Relaxed surfaces of PdGaSn (F-43m)

Miller indices refer to the conventional cell with roughly a = 6.2 Å. A slab's termination, or an adsorbate's site, needn't be the most stable one. Unless it was free, the lattice is the bulk crystal's, which may come from another functional.

A (111) slab (4 Ga, 4 Pd and 4 Sn atoms), relaxed in r2SCAN with the first 6 atoms held:
12
Lattice="4.3887 0 0 -2.1943 3.8007 0 0 0 26.8217" pbc="T T F"
Ga 0 2.534 10.723
Pd 2.194 1.267 11.619
Sn 0 0 12.515
Ga 2.194 1.267 14.307
Pd 0 0 15.203
Sn 0 2.534 16.098
Ga 0 0 7.353
Pd 0 2.534 8.067
Sn 2.194 1.267 8.907
Ga 0 0 17.95
Pd 0 2.534 18.74
Sn 2.194 1.267 19.656

A (331) slab (10 Ga, 10 Pd and 10 Sn atoms), relaxed in r2SCAN with the first 12 atoms held:
30
Lattice="4.3887 0 0 2.1943 9.5649 0 0 0 27.8068" pbc="T T F"
Ga 4.389 1.007 11.412
Pd 4.389 9.061 11.768
Sn 2.194 7.551 12.124
Ga 2.194 4.531 12.836
Pd 4.389 3.02 13.191
Sn 2.194 1.51 13.547
Ga 4.389 8.055 14.259
Pd 2.194 6.544 14.615
Sn 4.389 5.034 14.971
Ga 4.389 2.014 15.683
Pd 2.194 0.503 16.039
Sn 2.194 8.558 16.395
Ga 2.191 9.183 7.531
Sn 2.195 6.161 7.705
Pd 4.387 7.806 7.704
Ga 2.19 3.467 8.596
Pd 4.386 1.979 8.891
Sn 2.192 0.474 9.229
Ga 4.385 6.918 10.03
Pd 2.193 5.514 10.428
Sn 4.39 3.98 10.654
Ga 2.195 5.565 17.198
Pd 4.39 4.075 17.408
Sn 2.197 2.558 17.764
Ga 4.39 9.027 18.6
Pd 2.196 7.539 18.896
Sn 4.392 5.952 19.411
Ga 4.388 2.984 19.84
Pd 2.196 1.549 20.183
Sn 4.391 0.049 20.649

A (110) slab (7 Ga, 7 Pd and 7 Sn atoms), relaxed in r2SCAN:
21
Lattice="4.3887 0 0 0 6.2065 0 0 0 27.446" pbc="T T F"
Sn 0 2.943 6.974
Pd 2.194 4.599 7.208
Ga 0 6.108 7.251
Sn 2.194 0.036 9.299
Ga 2.194 3.109 9.265
Pd 0 1.612 9.391
Ga 0 0.035 11.522
Sn 0 3.166 11.533
Pd 2.194 4.698 11.511
Sn 2.194 0.035 13.723
Pd 0 1.605 13.723
Ga 2.194 3.159 13.723
Ga 0 0.035 15.924
Sn 0 3.166 15.913
Pd 2.194 4.698 15.935
Sn 2.194 0.036 18.147
Pd 0 1.612 18.056
Ga 2.194 3.109 18.181
Pd 2.194 4.599 20.238
Ga 0 6.108 20.195
Sn 0 2.943 20.472

A (100) slab (10 Ga, 10 Pd and 10 Sn atoms), relaxed in r2SCAN:
30
Lattice="6.2065 0 0 0 6.2065 0 0 0 29.7963" pbc="T T F"
Pd 4.655 1.552 7.633
Sn 2.91 3.323 8.544
Sn 0.194 5.987 8.544
Ga 3.141 0.021 8.844
Ga 6.169 3.082 8.844
Pd 1.552 1.552 10.223
Pd 4.655 4.655 10.292
Ga 3.086 3.108 11.7
Ga 0.017 6.202 11.7
Sn 3.098 0.021 11.828
Sn 0.005 3.082 11.828
Pd 1.552 4.655 13.341
Pd 4.655 1.552 13.368
Sn 0.011 0 14.898
Ga 3.097 0 14.898
Ga 0.006 3.103 14.898
Sn 3.092 3.103 14.898
Pd 4.655 4.655 16.428
Pd 1.552 1.552 16.455
Sn 0.005 3.124 17.968
Sn 3.098 6.186 17.968
Ga 0.017 0.005 18.097
Ga 3.086 3.099 18.097
Pd 4.655 1.552 19.504
Pd 1.552 4.655 19.573
Ga 6.169 3.124 20.952
Ga 3.141 6.186 20.952
Sn 0.194 0.219 21.253
Sn 2.91 2.884 21.253
Pd 4.655 4.655 22.163
